Relaxed surfaces of Co3Fe7Al10 (P2/m)

Miller indices refer to the conventional cell with roughly a = 6.4 Å, b = 2.8 Å, c = 13.9 Å, beta = 96.9°. A slab's termination, or an adsorbate's site, needn't be the most stable one. Unless it was free, the lattice is the bulk crystal's, which may come from another functional.

A (212) slab (60 Al, 18 Co and 42 Fe atoms, net moment 0.9 μB), relaxed in r2SCAN:
120
Lattice="8.4373 0 0 2.3597 14.8116 0 0 0 24.0156" pbc="T T F"
Fe 1.735 0.684 7.014
Al 3.059 2.841 7.033
Fe 4.188 5.12 7.049
Fe 10.128 11.067 7.026
Al 2.998 13.214 7.032
Al 4.223 0.115 7.073
Al 7.801 1.561 7.058
Al 6.641 4.47 7.054
Al 1.812 5.999 7.055
Co 7.859 6.618 7.146
Al 5.478 7.3 7.056
Al 9.027 8.804 7.05
Al 4.176 10.535 7.074
Al 7.732 11.896 7.056
Fe 9.032 14.085 7.142
Co 5.452 2.293 7.186
Fe 0.667 3.73 7.16
Fe 3.095 8.213 7.157
Fe 6.575 9.603 7.232
Co 5.402 12.73 7.204
Fe 2.389 4.388 9.045
Fe 8.345 10.324 9.031
Fe 10.767 14.754 9.03
Al 6.002 0.868 9.074
Co 3.605 1.494 9.118
Al 1.238 2.12 9.088
Fe 7.289 3.044 9.126
Al 4.822 3.682 9.086
Al 8.402 5.322 9.107
Co 5.983 5.866 9.068
Al 3.657 6.576 9.1
Fe 1.312 7.46 9.106
Al 7.265 7.987 9.08
Fe 4.798 8.881 9.091
Al 2.367 9.743 9.107
Al 5.941 11.217 9.06
Co 3.563 11.901 9.133
Al 9.62 12.492 9.086
Fe 7.23 13.416 9.107
Al 4.77 14.112 9.088
Al 4.195 0.096 11.033
Co 1.804 0.737 11.047
Al 7.858 1.408 11.009
Al 3.01 2.944 11.026
Fe 9.02 3.67 11.001
Al 6.602 4.567 11.045
Co 4.192 5.14 11.039
Al 1.816 5.878 11.027
Al 5.471 7.278 11.028
Fe 3.015 8.15 11.04
Al 8.995 8.935 11.029
Fe 6.552 9.591 10.953
Al 4.154 10.448 11.025
Al 7.802 11.779 11.004
Al 2.958 13.353 11.032
Fe 8.966 14.035 10.984
Fe 5.457 2.282 11.083
Fe 7.888 6.694 11.109
Co 10.196 11.136 11.062
Fe 5.393 12.653 11.061
Fe 7.209 2.912 12.948
Fe 4.741 8.856 12.92
Fe 7.15 13.283 12.931
Co 8.436 0.007 12.966
Al 6.048 0.655 12.981
Fe 3.634 1.521 13.029
Al 1.202 2.205 12.981
Al 4.8 3.769 13.01
Co 2.403 4.414 12.953
Al 8.45 5.127 12.988
Al 3.624 6.584 12.988
Fe 1.195 7.41 12.999
Al 7.187 8.206 12.983
Al 2.338 9.702 12.991
Co 8.392 10.401 12.97
Al 5.996 11.033 12.965
Fe 3.576 11.901 13.012
Al 9.587 12.609 12.987
Al 4.742 14.155 13.004
Fe 6.054 5.938 13.091
Al 7.829 1.448 14.927
Fe 5.371 2.138 14.91
Al 2.98 3.057 14.928
Co 0.605 3.656 14.882
Al 1.812 5.809 14.917
Fe 7.824 6.663 14.949
Fe 2.888 8.107 14.894
Al 8.947 8.983 14.921
Co 6.591 9.665 14.897
Al 4.182 10.279 14.92
Al 7.778 11.862 14.928
Fe 5.315 12.525 14.893
Al 2.923 13.441 14.93
Co 8.993 14.061 14.895
Al 6.599 14.693 14.941
Fe 1.833 0.803 14.983
Al 6.669 4.327 14.967
Fe 4.26 5.211 14.993
Al 5.367 7.514 14.955
Fe 10.207 11.175 14.97
Co 7.205 2.821 16.822
Fe 6.039 5.942 16.808
Co 4.742 8.93 16.837
Co 7.145 13.256 16.824
Al 6.017 0.628 16.942
Fe 3.572 1.472 16.875
Fe 9.514 7.347 16.859
Al 5.971 11.068 16.946
Fe 3.499 11.838 16.866
Fe 0.066 0.062 17.005
Al 1.171 2.34 16.982
Al 4.879 3.65 16.97
Fe 2.488 4.483 16.997
Al 8.44 5.012 16.953
Al 3.58 6.749 16.965
Al 7.125 8.266 16.961
Al 2.36 9.559 16.955
Fe 8.427 10.436 16.966
Al 9.54 12.719 16.985
Al 4.8 14.004 16.959

A (10-1) slab (40 Al, 12 Co and 28 Fe atoms), relaxed in r2SCAN with the first 32 atoms held:
80
Lattice="5.5278 0 0 0 14.6196 0 0 0 25.8589" pbc="T T F"
Al 1.382 14.563 10.598
Al 4.146 14.563 10.598
Fe 0 2.038 10.946
Fe 2.764 2.038 10.946
Al 1.382 4.14 11.188
Al 4.146 4.14 11.188
Fe 0 6.284 11.564
Fe 2.764 6.284 11.564
Al 1.382 8.429 11.94
Al 4.146 8.429 11.94
Fe 0 10.531 12.182
Fe 2.764 10.531 12.182
Al 1.382 12.626 12.531
Al 4.146 12.626 12.531
Fe 0 0.096 12.754
Fe 2.764 0.096 12.754
Al 1.382 2.183 13.105
Al 4.146 2.183 13.105
Fe 0 4.268 13.317
Fe 2.764 4.268 13.317
Al 1.382 6.355 13.742
Al 4.146 6.355 13.742
Co 0 8.413 14.003
Co 2.764 8.413 14.003
Al 1.382 10.49 14.298
Al 4.146 10.49 14.298
Co 0 12.569 14.582
Co 2.764 12.569 14.582
Al 1.382 0.027 14.866
Al 4.146 0.027 14.866
Co 0 2.104 15.161
Co 2.764 2.104 15.161
Al 1.382 4.735 7.25
Al 4.146 4.735 7.25
Al 1.382 8.892 7.268
Al 4.146 8.892 7.268
Fe 0 6.83 7.494
Fe 2.764 6.83 7.494
Co 0 10.621 8.106
Co 2.764 10.621 8.106
Al 1.382 12.605 8.117
Al 4.146 12.605 8.117
Co 0 14.583 8.62
Co 2.764 14.583 8.62
Al 1.382 2.006 8.708
Al 4.146 2.006 8.708
Co 0 4.042 9.125
Co 2.764 4.042 9.125
Al 1.382 6.127 9.464
Al 4.146 6.127 9.464
Fe 0 8.252 9.582
Fe 2.764 8.252 9.582
Al 1.382 10.431 10.025
Al 4.146 10.431 10.025
Fe 0 12.486 10.383
Fe 2.764 12.486 10.383
Al 1.382 4.145 15.392
Al 4.146 4.145 15.392
Fe 0 6.23 15.873
Fe 2.764 6.23 15.873
Al 1.382 8.319 16.033
Al 4.146 8.319 16.033
Fe 0 10.423 16.428
Fe 2.764 10.423 16.428
Al 1.382 12.534 16.62
Al 4.146 12.534 16.62
Fe 0 0.059 17.021
Fe 2.764 0.059 17.021
Al 1.382 2.16 17.317
Al 4.146 2.16 17.317
Fe 0 4.345 17.542
Fe 2.764 4.345 17.542
Al 1.382 6.452 18.097
Al 4.146 6.452 18.097
Fe 0 8.614 18.201
Fe 2.764 8.614 18.201
Al 1.382 10.69 18.661
Al 4.146 10.69 18.661
Fe 0 12.872 18.776
Fe 2.764 12.872 18.776

A (001) slab (40 Al, 12 Co and 28 Fe atoms, net moment 2.1 μB), relaxed in r2SCAN:
80
Lattice="5.5278 0 0 0 12.7485 0 0 0 27.9822" pbc="T T F"
Fe 0 0.954 7.083
Fe 2.764 1.052 7.167
Al 1.385 11.642 7.728
Al 4.143 11.642 7.728
Al 1.398 4.937 7.986
Al 4.129 4.937 7.986
Fe 0 3.001 8.365
Fe 0 9.674 8.416
Fe 2.764 9.676 8.421
Fe 2.764 3.034 8.462
Al 1.383 7.612 9.059
Al 4.145 7.612 9.059
Al 1.386 1.14 9.297
Al 4.142 1.14 9.297
Co 0 5.672 9.838
Co 2.764 5.682 9.855
Co 0 11.932 9.889
Co 2.764 11.932 9.891
Al 1.389 3.649 10.418
Al 4.139 3.649 10.418
Al 1.383 9.984 10.504
Al 4.145 9.984 10.504
Fe 0 7.98 11.241
Fe 2.764 7.98 11.242
Fe 0 1.642 11.313
Fe 2.764 1.649 11.315
Al 1.382 5.976 11.926
Al 4.146 5.976 11.926
Al 1.382 12.354 11.931
Al 4.146 12.354 11.931
Fe 0 3.951 12.526
Fe 2.764 3.958 12.539
Fe 0 10.335 12.57
Fe 2.764 10.337 12.57
Al 1.382 1.962 13.393
Al 4.146 1.962 13.393
Al 1.382 8.337 13.36
Al 4.145 8.337 13.36
Co 0 6.376 13.984
Co 2.764 6.377 13.986
Co 0 12.747 13.998
Co 2.764 12.746 13.997
Al 1.382 4.413 14.589
Al 4.146 4.413 14.589
Al 1.382 10.785 14.622
Al 4.145 10.785 14.622
Fe 2.764 2.416 15.444
Fe 0 8.788 15.412
Fe 2.764 8.786 15.412
Fe 0 2.423 15.456
Al 1.382 0.398 16.056
Al 4.146 0.398 16.056
Al 1.382 6.768 16.051
Al 4.146 6.768 16.051
Fe 0 4.732 16.669
Fe 2.764 4.725 16.667
Fe 0 11.143 16.741
Fe 2.764 11.143 16.74
Al 1.383 9.139 17.478
Al 4.145 9.139 17.478
Al 1.389 2.726 17.564
Al 4.139 2.726 17.564
Co 0 0.703 18.144
Co 2.764 0.692 18.127
Co 0 7.19 18.094
Co 2.764 7.191 18.091
Al 1.386 5.235 18.685
Al 4.142 5.235 18.685
Al 1.383 11.511 18.923
Al 4.145 11.511 18.923
Fe 2.764 3.34 19.521
Fe 0 3.373 19.617
Fe 0 9.449 19.567
Fe 2.764 9.447 19.561
Al 1.398 1.437 19.997
Al 4.129 1.437 19.997
Al 1.385 7.48 20.254
Al 4.143 7.48 20.254
Fe 2.764 5.323 20.815
Fe 0 5.42 20.899

A (103) slab (60 Al, 18 Co and 42 Fe atoms), relaxed in r2SCAN with the first 46 atoms held:
120
Lattice="5.5278 0 0 0 24.9792 0 0 0 25.5286" pbc="T T F"
Co 0 21.3 10.849
Co 2.764 21.3 10.849
Al 1.382 5.445 10.974
Al 4.146 5.445 10.974
Co 0 14.367 11.184
Co 2.764 14.367 11.184
Al 1.382 23.289 11.394
Al 4.146 23.289 11.394
Co 0 7.434 11.519
Co 2.764 7.434 11.519
Fe 0 0.401 11.817
Fe 2.764 0.401 11.817
Al 1.382 16.335 11.766
Al 4.146 16.335 11.766
Al 1.382 9.401 12.123
Al 4.146 9.401 12.123
Fe 0 18.458 12.172
Fe 2.764 18.458 12.172
Al 1.382 2.407 12.46
Al 4.146 2.407 12.46
Fe 0 11.525 12.537
Fe 2.764 11.525 12.537
Al 1.382 20.481 12.781
Al 4.146 20.481 12.781
Fe 0 4.531 12.95
Fe 2.764 4.531 12.95
Al 1.382 13.559 13.12
Al 4.146 13.559 13.12
Al 1.382 6.654 13.441
Al 4.146 6.654 13.441
Fe 0 22.516 13.363
Fe 2.764 22.516 13.363
Fe 0 15.582 13.729
Fe 2.764 15.582 13.729
Al 1.382 24.64 13.778
Al 4.146 24.64 13.778
Fe 0 8.66 14.084
Fe 2.764 8.66 14.084
Al 1.382 17.705 14.135
Al 4.146 17.705 14.135
Co 0 1.627 14.382
Co 2.764 1.627 14.382
Al 1.382 10.751 14.507
Al 4.146 10.751 14.507
Co 0 19.673 14.716
Co 2.764 19.673 14.716
Al 1.382 7.205 7.206
Al 4.146 7.205 7.206
Al 1.382 0.148 7.592
Al 4.146 0.148 7.592
Co 0 9.106 7.856
Co 2.764 9.106 7.856
Co 0 2.115 8.148
Co 2.764 2.115 8.148
Al 1.382 11.132 8.076
Al 4.146 11.132 8.076
Fe 0 19.941 8.348
Fe 2.764 19.941 8.348
Al 1.382 4.145 8.402
Al 4.146 4.145 8.402
Fe 0 13.238 8.675
Fe 2.764 13.238 8.675
Al 1.382 22.071 8.835
Al 4.146 22.071 8.835
Fe 0 6.185 8.983
Fe 2.764 6.185 8.983
Al 1.382 15.263 9.176
Al 4.146 15.263 9.176
Fe 0 24.141 9.425
Fe 2.764 24.141 9.425
Al 1.382 8.215 9.649
Al 4.146 8.215 9.649
Fe 0 17.345 9.734
Fe 2.764 17.345 9.734
Al 1.382 1.323 9.96
Al 4.146 1.323 9.96
Fe 0 10.287 10.171
Fe 2.764 10.287 10.171
Al 1.382 19.36 10.288
Al 4.146 19.36 10.288
Fe 0 3.366 10.522
Fe 2.764 3.366 10.522
Al 1.382 12.38 10.612
Al 4.146 12.38 10.612
Al 1.382 3.645 14.908
Al 4.146 3.645 14.908
Co 0 12.723 15.02
Co 2.764 12.723 15.02
Al 1.382 21.629 15.259
Al 4.146 21.629 15.259
Fe 0 5.704 15.38
Fe 2.764 5.704 15.38
Al 1.382 14.69 15.613
Al 4.146 14.69 15.613
Fe 0 23.641 15.82
Fe 2.764 23.641 15.82
Al 1.382 7.748 15.938
Al 4.146 7.748 15.938
Fe 0 16.758 16.189
Fe 2.764 16.758 16.189
Al 1.382 0.742 16.387
Al 4.146 0.742 16.387
Fe 0 9.911 16.482
Fe 2.764 9.911 16.482
Al 1.382 18.915 16.714
Al 4.146 18.915 16.714
Fe 0 2.786 16.855
Fe 2.764 2.786 16.855
Al 1.382 11.988 17.051
Al 4.146 11.988 17.051
Fe 0 21.05 17.202
Fe 2.764 21.05 17.202
Al 1.382 4.899 17.476
Al 4.146 4.899 17.476
Fe 0 14.124 17.558
Fe 2.764 14.124 17.558
Co 0 6.943 17.746
Co 2.764 6.943 17.746
Al 1.382 8.902 18.307
Al 4.146 8.902 18.307
